Relaxed structures from a DFT study of these cases, among others:
- the reaction In(CH3)3* → In vacancy + In(CH3)3(g) at a top In atom (originally bonded to 6 F) on InF3(01-12)
- gaseous In(CH3)3
- the etch reaction InF3(s) + 3 CH4(g) → In(CH3)3(g) + 3 HF(g) of bulk InF3 (R-3c)
- the vacancy left by removing a top In atom (originally bonded to 6 F) and 3 F on InF3(01-12)
- the reaction In* + 3 F* + 3 CH4(g) → In vacancy + In(CH3)3(g) + 3 HF(g) at a top In atom (originally bonded to 6 F) on InF3(01-12)
- the reaction In* + 3 F* → In vacancy + InF3(g) at a top In atom (originally bonded to 6 F) on InF3(01-12)
- the reaction In(CH3)2* + F* + CH4(g) → In(CH3)3* + HF(g) at a top In atom (originally bonded to 6 F) on InF3(01-12)
- a top In atom (originally bonded to 6 F) carrying 3 CH3 (the surface has 3 F fewer) on InF3(01-12)

They can include metastable forms and reference structures, such as a clean host or a free molecule. Learned potentials proposed many of the starting structures, and made any amorphous part.

A slab (C3F69H9In24), relaxed in r2SCAN+rVV10 with the first 24 atoms held:
105
Lattice="11.4597 0 0 5.7299 10.2496 0 0 0 30" pbc="T T F"
F 4.925 1.24 6.003
F 10.655 1.24 6.003
F 7.801 6.435 6
F 13.531 6.436 6
F 10.554 8.828 6.565
F 16.284 8.828 6.565
F 7.689 9.105 6.56
F 13.419 9.105 6.56
F 5.389 3.709 6.727
F 11.118 3.709 6.727
F 2.524 3.971 6.723
F 8.254 3.971 6.723
In 0.406 0.037 7.272
In 6.136 0.037 7.272
F 1.966 1.437 7.312
F 7.696 1.437 7.312
In 3.796 2.465 7.317
In 9.526 2.465 7.317
In 6.662 5.218 7.319
In 12.392 5.218 7.319
F 4.825 6.239 7.313
F 10.555 6.239 7.314
In 9 7.645 7.278
In 14.73 7.645 7.277
F 4.717 0.977 8.476
F 10.458 1.023 8.487
F 7.531 6.746 8.45
F 13.296 6.692 8.471
F 9.537 3.507 9.1
F 15.385 8.289 9.142
F 9.6 8.39 9.135
F 12.438 9.494 9.1
F 12.366 4.247 9.162
F 6.612 4.324 9.192
F 6.813 9.685 9.173
F 3.702 3.265 9.256
F 8.639 0.943 10.316
F 11.54 6.687 10.466
F 11.776 1.812 10.568
F 8.822 5.939 10.552
F 14.581 5.86 10.583
F 5.933 6.797 10.605
F 5.95 1.731 10.707
F 3.035 0.877 10.803
In 9.866 2.538 10.882
In 12.707 5.081 11.025
In 12.702 10.212 11.04
In 6.998 5.101 11.106
In 15.555 7.6 11.15
In 9.804 7.662 11.081
In 1.2 0.048 11.22
In 4.134 2.571 11.204
F 13.683 8.427 11.416
F 16.589 9.361 11.445
F 8.123 3.43 11.515
F 5.165 4.295 11.638
F 10.915 9.317 11.628
F 10.982 4.122 11.7
F 8.059 8.616 11.73
F 2.377 3.504 11.812
F 9.836 1.556 12.687
F 13.106 5.983 12.881
F 10.259 6.823 12.937
F 7.248 0.511 13.008
F 7.578 5.804 12.983
F 4.559 6.714 12.998
F 0.905 0.909 13.13
F 4.433 1.746 13.139
F 15.165 9.014 13.576
F 6.628 3.357 13.651
F 12.36 3.496 14.192
H 9.647 9.885 14.343
In 10.94 1.982 14.35
F 9.51 3.642 14.514
F 3.755 3.928 14.6
F 12.489 8.277 14.576
In 13.519 5.091 14.659
In 7.718 4.754 14.784
In 13.72 9.912 14.772
In 5.268 2.448 14.92
In 10.497 7.463 14.904
In 4.803 7.695 14.867
F 6.201 9.054 15.107
C 9.432 9.265 15.215
F 9.313 1.141 15.325
F 6.145 6.128 15.289
H 8.368 9.04 15.267
F 6.401 0.789 15.531
F 11.787 5.907 15.475
F 14.778 6.37 15.571
F 9.011 6.061 15.665
F 11.941 1.657 16.092
F 6.594 3.582 16.144
F 14.896 8.826 16.124
H 9.786 9.755 16.116
F 3.948 1.856 16.362
H 12.553 4.325 17
H 2.916 4.397 17.055
In 2.089 1.883 17.507
C 13.463 4.016 17.522
H 7.352 9.543 17.525
C 7.78 10.171 18.305
H 13.414 4.457 18.518
H 8.787 9.837 18.549
H 7.154 10.128 19.195

A slab (C3F69H9In24), relaxed in r2SCAN+rVV10 with the first 24 atoms held:
105
Lattice="11.4597 0 0 5.7299 10.2496 0 0 0 30" pbc="T T F"
F 4.925 1.24 6.003
F 10.655 1.24 6.003
F 7.801 6.435 6
F 13.531 6.436 6
F 10.554 8.828 6.565
F 16.284 8.828 6.565
F 7.689 9.105 6.56
F 13.419 9.105 6.56
F 5.389 3.709 6.727
F 11.118 3.709 6.727
F 2.524 3.971 6.723
F 8.254 3.971 6.723
In 0.406 0.037 7.272
In 6.136 0.037 7.272
F 1.966 1.437 7.312
F 7.696 1.437 7.312
In 3.796 2.465 7.317
In 9.526 2.465 7.317
In 6.662 5.218 7.319
In 12.392 5.218 7.319
F 4.825 6.239 7.313
F 10.555 6.239 7.314
In 9 7.645 7.278
In 14.73 7.645 7.277
F 4.734 0.989 8.479
F 10.438 0.981 8.474
F 13.3 6.708 8.462
F 7.531 6.756 8.45
F 9.629 8.43 9.092
F 15.344 8.354 9.13
F 12.47 9.549 9.129
F 3.713 3.292 9.236
F 9.433 3.36 9.181
F 6.594 4.334 9.2
F 12.367 4.301 9.184
F 6.805 9.648 9.155
F 11.59 6.766 10.432
F 8.758 5.9 10.537
F 8.694 0.897 10.561
F 14.521 5.911 10.635
F 5.864 6.79 10.579
F 3.053 0.86 10.724
F 11.68 1.799 10.665
F 5.909 1.739 10.755
In 9.794 7.616 10.986
In 9.813 2.563 11.072
In 6.935 5.106 11.123
In 12.66 5.114 11.093
In 15.517 7.652 11.103
In 12.658 10.224 11.09
In 1.199 0.02 11.167
In 4.074 2.585 11.189
F 10.803 4.322 11.527
F 16.546 9.382 11.481
F 5.09 4.323 11.63
F 8.039 8.518 11.595
F 13.674 8.484 11.557
F 10.89 9.27 11.641
F 2.298 3.48 11.73
F 8.033 3.452 11.673
F 10.184 6.717 12.829
F 7.146 0.666 13.039
F 7.289 5.92 13.028
F 13.007 5.968 12.988
F 4.428 6.959 13.047
F 1.216 0.573 13.095
F 9.923 1.919 13.056
F 4.258 1.929 13.198
H 9.506 9.84 13.337
F 12.005 3.614 13.725
F 6.317 3.524 13.841
F 15.098 9.367 13.791
H 8.118 9.311 14.22
C 9.199 9.464 14.312
In 10.222 7.668 14.658
F 12.224 8.612 14.7
H 0.651 0.968 14.829
F 9.117 4.169 14.848
In 10.542 2.693 14.88
F 3.346 4.016 14.918
In 7.221 5.06 14.928
In 13.009 5.056 14.854
In 13.517 10.209 14.877
In 4.377 7.789 14.957
H 9.541 10.226 15.01
In 4.892 2.606 15.079
F 5.505 6.114 15.448
F 11.352 6.223 15.455
F 14.22 6.579 15.532
F 6.177 8.639 15.507
F 6.106 0.971 15.601
F 8.871 1.586 15.589
F 8.463 6.599 15.553
C 11.862 1.121 15.898
F 3.481 1.594 16.216
F 11.874 3.921 16.216
F 14.722 9.09 16.248
H 11.005 0.59 16.304
F 6.213 3.757 16.308
H 12.232 1.992 16.433
In 7.725 10.017 16.41
H 8.743 7.846 17.603
H 9.921 9.204 17.669
C 8.881 8.907 17.799
H 8.567 9.143 18.814

A slab (C3F69H9In24), relaxed in r2SCAN+rVV10 with the first 24 atoms held:
105
Lattice="11.4597 0 0 5.7299 10.2496 0 0 0 30" pbc="T T F"
F 4.925 1.24 6.003
F 10.655 1.24 6.003
F 7.801 6.435 6
F 13.531 6.436 6
F 10.554 8.828 6.565
F 16.284 8.828 6.565
F 7.689 9.105 6.56
F 13.419 9.105 6.56
F 5.389 3.709 6.727
F 11.118 3.709 6.727
F 2.524 3.971 6.723
F 8.254 3.971 6.723
In 0.406 0.037 7.272
In 6.136 0.037 7.272
F 1.966 1.437 7.312
F 7.696 1.437 7.312
In 3.796 2.465 7.317
In 9.526 2.465 7.317
In 6.662 5.218 7.319
In 12.392 5.218 7.319
F 4.825 6.239 7.313
F 10.555 6.239 7.314
In 9 7.645 7.278
In 14.73 7.645 7.277
F 4.753 1.008 8.48
F 10.42 0.974 8.465
F 7.59 6.709 8.483
F 13.306 6.692 8.471
F 9.695 8.439 9.055
F 15.281 8.384 9.121
F 12.476 9.514 9.115
F 3.742 3.341 9.222
F 9.42 3.348 9.189
F 6.561 4.34 9.2
F 12.36 4.275 9.177
F 6.779 9.719 9.198
F 5.753 6.712 10.487
F 11.608 6.736 10.509
F 8.716 0.848 10.602
F 3.06 0.89 10.604
F 14.487 5.851 10.648
F 5.968 1.734 10.688
F 11.611 1.829 10.724
F 8.797 5.88 10.653
In 9.814 7.654 10.956
In 4.117 2.547 11.131
In 9.757 2.568 11.108
In 12.648 5.026 11.098
In 6.92 5.14 11.108
In 15.454 7.622 11.059
In 12.656 10.203 11.067
In 1.212 0.026 11.266
F 7.987 8.383 11.438
F 16.494 9.298 11.459
F 7.948 3.433 11.576
F 10.778 4.32 11.555
F 13.631 8.447 11.615
F 10.859 9.343 11.612
F 2.338 3.428 11.778
F 5.154 4.226 11.759
F 10.237 7.04 12.909
F 7.188 0.581 13.048
F 6.986 6.015 13.027
F 4.203 6.734 13.006
F 4.509 1.842 13.118
F 12.927 5.784 13.071
F 9.625 1.993 13.161
C 1.259 0.351 13.393
H 11.73 0.695 13.689
H 2.021 1.076 13.677
F 11.799 3.372 13.729
F 15.238 9.249 13.799
H 7.204 9.632 13.843
F 9.266 4.79 13.897
F 6.87 3.39 13.995
F 3.266 3.657 14.668
F 12.361 8.641 14.74
In 8.014 0.025 14.834
In 12.963 4.675 14.825
In 10.506 7.688 14.78
F 9.573 9.482 14.756
In 5.148 2.655 14.9
In 10.029 3.147 14.874
In 7.414 5.277 14.912
In 15.572 7.505 14.88
F 5.994 6.994 15.403
F 11.505 6.073 15.503
F 8.706 6.891 15.522
F 14.278 6.105 15.634
F 6.518 1.176 15.65
F 9.396 1.338 15.683
F 5.706 4.432 15.912
H 6.274 10 16.099
F 11.679 3.588 16.166
F 8.575 4.003 16.166
F 14.649 8.837 16.189
F 4.023 1.696 16.341
H 0.983 1.352 16.725
In 8.872 10.023 16.757
C 1.085 0.279 16.882
H 11.446 9.143 17.074
H 10.335 7.785 17.479
C 10.505 8.865 17.552
H 0.678 0.009 17.855
H 10.616 9.072 18.618

A slab (C3F69H9In24), relaxed in r2SCAN+rVV10 with the first 24 atoms held:
105
Lattice="11.4597 0 0 5.7299 10.2496 0 0 0 30" pbc="T T F"
F 4.925 1.24 6.003
F 10.655 1.24 6.003
F 7.801 6.435 6
F 13.531 6.436 6
F 10.554 8.828 6.565
F 16.284 8.828 6.565
F 7.689 9.105 6.56
F 13.419 9.105 6.56
F 5.389 3.709 6.727
F 11.118 3.709 6.727
F 2.524 3.971 6.723
F 8.254 3.971 6.723
In 0.406 0.037 7.272
In 6.136 0.037 7.272
F 1.966 1.437 7.312
F 7.696 1.437 7.312
In 3.796 2.465 7.317
In 9.526 2.465 7.317
In 6.662 5.218 7.319
In 12.392 5.218 7.319
F 4.825 6.239 7.313
F 10.555 6.239 7.314
In 9 7.645 7.278
In 14.73 7.645 7.277
F 4.706 0.975 8.473
F 10.492 1.02 8.495
F 7.551 6.746 8.458
F 13.283 6.713 8.461
F 9.631 8.425 9.095
F 12.472 9.541 9.108
F 6.781 9.598 9.14
F 3.719 3.325 9.213
F 9.459 3.362 9.172
F 12.393 4.268 9.172
F 6.564 4.392 9.223
F 15.351 8.312 9.162
F 11.592 6.734 10.518
F 8.735 0.84 10.55
F 2.993 0.895 10.646
F 5.957 1.733 10.643
F 8.78 5.927 10.603
F 14.525 5.871 10.63
F 5.843 6.816 10.594
F 11.67 1.751 10.804
In 9.819 7.646 11.006
In 4.134 2.564 11.113
In 9.774 2.565 11.076
In 12.689 5.057 11.084
In 6.936 10.221 11.119
In 12.667 10.216 11.074
In 6.929 5.151 11.171
In 15.489 7.627 11.176
F 13.598 8.412 11.449
F 7.957 3.403 11.522
F 10.819 4.298 11.483
F 8.017 8.509 11.573
F 16.594 9.341 11.594
F 10.833 9.368 11.565
F 2.342 3.417 11.749
F 5.104 4.285 11.671
F 7.121 0.597 13.036
F 9.812 1.834 13.022
F 12.937 5.763 13.045
F 4.331 6.767 13.044
F 10.078 7.059 12.982
F 4.368 1.791 13.061
F 7.243 5.929 13.052
H 1.599 1.561 13.154
H 8.089 10.121 13.264
H 0.534 0.096 13.524
C 1.534 0.539 13.52
F 11.867 3.348 13.681
F 14.858 9.037 13.676
F 6.573 3.374 13.753
F 9.287 4.507 13.869
F 11.712 8.868 14.717
In 10.122 2.887 14.824
In 12.979 4.682 14.831
In 13.525 10.055 14.849
In 5.1 2.474 14.901
F 3.066 3.301 14.938
In 7.425 4.887 14.945
In 10.203 7.511 14.946
In 4.288 7.549 15.029
F 5.878 6.141 15.314
F 8.861 8.975 15.328
F 9.483 1.025 15.466
F 14.428 5.973 15.483
F 11.558 6.084 15.51
H 6.626 8.621 15.538
In 2.004 0.613 15.668
F 6.666 1.265 15.659
F 8.722 6.36 15.77
F 4.069 1.068 15.926
H 16.776 9.854 15.931
C 5.676 8.835 16.027
F 11.718 3.462 16.108
F 8.618 3.555 16.092
F 5.896 3.824 16.191
F 14.073 8.597 16.152
H 5.734 8.546 17.074
C 1.531 1.075 17.689
H 11.918 1.184 17.821
H 2.043 1.999 17.949
H 1.906 0.253 18.297

A slab (C3F69H9In24), relaxed in r2SCAN+rVV10 with the first 24 atoms held:
105
Lattice="11.4597 0 0 5.7299 10.2496 0 0 0 30" pbc="T T F"
F 4.925 1.24 6.003
F 10.655 1.24 6.003
F 7.801 6.435 6
F 13.531 6.436 6
F 10.554 8.828 6.565
F 16.284 8.828 6.565
F 7.689 9.105 6.56
F 13.419 9.105 6.56
F 5.389 3.709 6.727
F 11.118 3.709 6.727
F 2.524 3.971 6.723
F 8.254 3.971 6.723
In 0.406 0.037 7.272
In 6.136 0.037 7.272
F 1.966 1.437 7.312
F 7.696 1.437 7.312
In 3.796 2.465 7.317
In 9.526 2.465 7.317
In 6.662 5.218 7.319
In 12.392 5.218 7.319
F 4.825 6.239 7.313
F 10.555 6.239 7.314
In 9 7.645 7.278
In 14.73 7.645 7.277
F 4.74 1.018 8.483
F 10.419 0.962 8.475
F 7.534 6.748 8.455
F 13.319 6.674 8.485
F 9.559 3.426 9.135
F 9.641 8.423 9.094
F 6.796 9.582 9.114
F 12.456 9.574 9.144
F 3.673 3.345 9.216
F 6.642 4.302 9.162
F 12.337 4.335 9.218
F 15.365 8.25 9.175
F 8.674 0.902 10.51
F 11.766 1.821 10.532
F 8.877 5.945 10.49
F 3.018 0.916 10.62
F 5.887 6.802 10.56
F 5.959 1.753 10.729
F 11.622 6.793 10.658
F 14.483 5.918 10.875
In 9.877 2.527 10.98
In 7.026 5.138 11.042
In 9.787 7.705 11.037
In 1.209 0.025 11.082
In 4.103 2.598 11.123
In 12.646 5.078 11.143
In 12.67 10.236 11.143
In 15.58 7.656 11.216
F 8.12 3.454 11.463
F 5.192 4.298 11.51
F 13.725 8.509 11.529
F 16.531 9.477 11.474
F 7.99 8.568 11.578
F 10.838 9.384 11.59
F 10.874 4.215 11.687
F 2.306 3.458 11.82
F 9.994 1.715 12.862
F 7.485 5.973 12.875
F 1.228 0.799 12.985
F 4.412 1.76 13.022
F 10.028 6.981 12.954
F 4.542 6.934 13.107
F 7.054 0.394 13.201
F 12.572 5.544 13.336
F 6.821 3.481 13.576
F 3.983 4.214 13.834
H 8.952 10.23 14.082
F 14.215 8.402 14.212
F 9.631 4.462 14.293
F 5.527 9.227 14.255
In 11.124 1.013 14.427
F 12.168 2.923 14.401
In 5.23 2.75 14.664
In 7.676 5.049 14.734
In 10.825 6.224 14.66
In 13.616 4.299 14.816
H 7.945 8.93 14.768
C 8.809 9.572 14.937
F 11.662 8.069 14.97
H 9.705 8.983 15.096
In 13.068 9.823 15.119
F 9.182 0.759 15.211
In 4.467 7.567 15.174
F 6.214 6.33 15.275
F 5.736 0.968 15.512
F 3.319 2.674 15.746
F 14.616 5.838 15.665
F 9.01 6.427 15.692
F 12.01 5.134 15.921
F 6.492 3.782 16.006
F 0.641 0.975 16.227
In 2.74 0.506 16.65
F 13.124 9.489 17.035
C 4.618 8.256 17.196
H 15.677 9.262 17.287
H 5.675 8.231 17.462
H 15.513 7.582 17.836
C 2.846 1.248 18.626
H 3.768 1.813 18.75
H 1.987 1.897 18.785
H 2.826 0.432 19.346

A slab (C3F69H9In24), relaxed in r2SCAN+rVV10 with the first 24 atoms held:
105
Lattice="11.4597 0 0 5.7299 10.2496 0 0 0 30" pbc="T T F"
F 4.925 1.24 6.003
F 10.655 1.24 6.003
F 7.801 6.435 6
F 13.531 6.436 6
F 10.554 8.828 6.565
F 16.284 8.828 6.565
F 7.689 9.105 6.56
F 13.419 9.105 6.56
F 5.389 3.709 6.727
F 11.118 3.709 6.727
F 2.524 3.971 6.723
F 8.254 3.971 6.723
In 0.406 0.037 7.272
In 6.136 0.037 7.272
F 1.966 1.437 7.312
F 7.696 1.437 7.312
In 3.796 2.465 7.317
In 9.526 2.465 7.317
In 6.662 5.218 7.319
In 12.392 5.218 7.319
F 4.825 6.239 7.313
F 10.555 6.239 7.314
In 9 7.645 7.278
In 14.73 7.645 7.277
F 4.711 0.975 8.468
F 10.425 0.995 8.49
F 13.352 6.657 8.488
F 7.512 6.75 8.453
F 9.545 3.51 9.099
F 15.417 8.29 9.15
F 12.459 9.54 9.116
F 6.836 9.57 9.087
F 3.7 3.314 9.22
F 6.688 4.317 9.196
F 12.328 4.326 9.212
F 9.601 8.323 9.156
F 8.591 0.977 10.361
F 11.836 1.776 10.437
F 8.856 5.885 10.547
F 11.565 6.705 10.462
F 3.133 0.863 10.681
F 5.934 1.805 10.668
In 9.931 2.487 10.822
F 14.6 5.994 10.78
F 5.955 6.828 10.769
In 1.308 0.013 11.043
In 6.909 0.012 11.08
In 7.039 5.079 11.118
In 12.724 5.15 11.1
In 9.818 7.606 11.141
In 4.109 2.617 11.174
In 15.61 7.745 11.2
F 16.595 9.566 11.38
F 5.161 4.349 11.495
F 13.72 8.548 11.474
F 10.852 9.333 11.543
F 8.292 3.476 11.634
F 8.009 8.536 11.61
F 2.292 3.464 11.677
F 11.125 3.932 11.821
F 9.941 1.549 12.661
F 1.27 0.983 12.906
F 6.664 0.7 13.011
F 7.559 5.661 13.05
F 12.96 5.962 12.998
F 10.279 6.789 12.966
F 4.077 2.144 13.221
F 4.648 7.677 13.243
F 6.523 3.293 13.473
H 9.414 9.651 13.596
F 3.905 4.889 13.761
F 14.471 9.692 13.771
In 11.388 2.153 13.954
H 7.978 8.809 14.243
F 10.122 3.73 14.325
In 8.089 4.225 14.504
C 8.983 9.165 14.47
F 12.827 3.431 14.577
In 4.865 3.316 14.763
In 13.651 5.384 14.867
In 7.267 0.388 14.975
In 15.782 8.764 15.049
F 11.055 0.477 15.075
In 10.24 7.529 15.087
F 8.249 2.212 15.226
F 11.999 8.878 15.192
H 8.956 9.884 15.287
F 8.903 5.81 15.476
F 11.826 6.123 15.506
F 5.582 1.53 15.595
F 14.623 7.066 15.556
F 6.373 4.392 15.747
F 5.957 8.122 16.023
F 3.388 4.053 16.073
F 14.431 9.823 16.308
H 1.516 0.382 16.776
F 9.686 7.75 17.14
H 6.642 5.661 17.639
C 1.96 0.019 17.702
In 7.619 8.139 17.672
H 2.998 0.341 17.77
C 7.108 6.23 18.44
H 1.397 0.419 18.545
H 8.022 5.733 18.762
H 6.417 6.316 19.277

A slab (C3F69H9In24), relaxed in r2SCAN+rVV10 with the first 24 atoms held:
105
Lattice="11.4597 0 0 5.7299 10.2496 0 0 0 30" pbc="T T F"
F 4.925 1.24 6.003
F 10.655 1.24 6.003
F 7.801 6.435 6
F 13.531 6.436 6
F 10.554 8.828 6.565
F 16.284 8.828 6.565
F 7.689 9.105 6.56
F 13.419 9.105 6.56
F 5.389 3.709 6.727
F 11.118 3.709 6.727
F 2.524 3.971 6.723
F 8.254 3.971 6.723
In 0.406 0.037 7.272
In 6.136 0.037 7.272
F 1.966 1.437 7.312
F 7.696 1.437 7.312
In 3.796 2.465 7.317
In 9.526 2.465 7.317
In 6.662 5.218 7.319
In 12.392 5.218 7.319
F 4.825 6.239 7.313
F 10.555 6.239 7.314
In 9 7.645 7.278
In 14.73 7.645 7.277
F 4.71 0.974 8.467
F 10.426 0.995 8.49
F 7.513 6.75 8.453
F 13.351 6.657 8.487
F 9.544 3.51 9.099
F 15.417 8.288 9.15
F 12.458 9.539 9.115
F 6.834 9.57 9.088
F 3.7 3.313 9.221
F 6.686 4.318 9.196
F 12.329 4.325 9.211
F 9.601 8.323 9.157
F 8.591 0.976 10.359
F 11.834 1.776 10.441
F 11.564 6.706 10.462
F 8.854 5.886 10.552
F 3.129 0.863 10.681
F 5.93 1.802 10.668
In 9.929 2.488 10.824
F 14.598 5.992 10.778
F 5.954 6.826 10.77
In 1.305 0.011 11.045
In 6.908 0.011 11.079
In 7.036 5.076 11.121
In 12.722 5.149 11.099
In 9.818 7.607 11.141
In 4.106 2.616 11.174
In 15.608 7.742 11.2
F 16.592 9.564 11.381
F 5.159 4.347 11.495
F 13.719 8.546 11.474
F 10.851 9.334 11.546
F 8.285 3.471 11.632
F 8.009 8.536 11.61
F 2.289 3.463 11.679
F 11.116 3.941 11.814
F 9.941 1.547 12.661
F 1.263 0.976 12.911
F 6.672 0.7 13.01
F 12.961 5.957 12.999
F 10.281 6.794 12.968
F 7.559 5.655 13.053
F 4.076 2.136 13.22
F 4.646 7.667 13.244
F 6.52 3.288 13.474
H 9.384 9.643 13.614
F 3.904 4.88 13.764
F 14.478 9.687 13.774
In 11.381 2.14 13.966
F 10.118 3.723 14.326
H 7.958 8.781 14.254
In 8.084 4.22 14.509
C 8.957 9.148 14.485
F 12.82 3.422 14.576
In 4.864 3.306 14.766
In 13.647 5.372 14.867
In 7.268 0.379 14.975
F 11.05 0.466 15.088
In 10.238 7.524 15.088
In 15.78 8.748 15.053
F 8.247 2.204 15.229
F 11.997 8.867 15.175
H 8.92 9.863 15.305
F 8.898 5.805 15.48
F 11.822 6.112 15.504
F 5.579 1.516 15.592
F 14.62 7.052 15.559
F 6.368 4.382 15.752
F 5.952 8.105 16.026
F 3.382 4.037 16.073
F 14.425 9.807 16.31
H 1.43 0.344 16.86
F 9.706 7.73 17.147
H 2.996 0.3 17.714
In 7.63 8.091 17.673
C 7.688 10.22 17.736
H 6.356 5.738 17.767
H 8.028 5.546 18.342
C 7.133 6.162 18.399
H 1.471 0.354 18.633
H 6.783 6.212 19.429
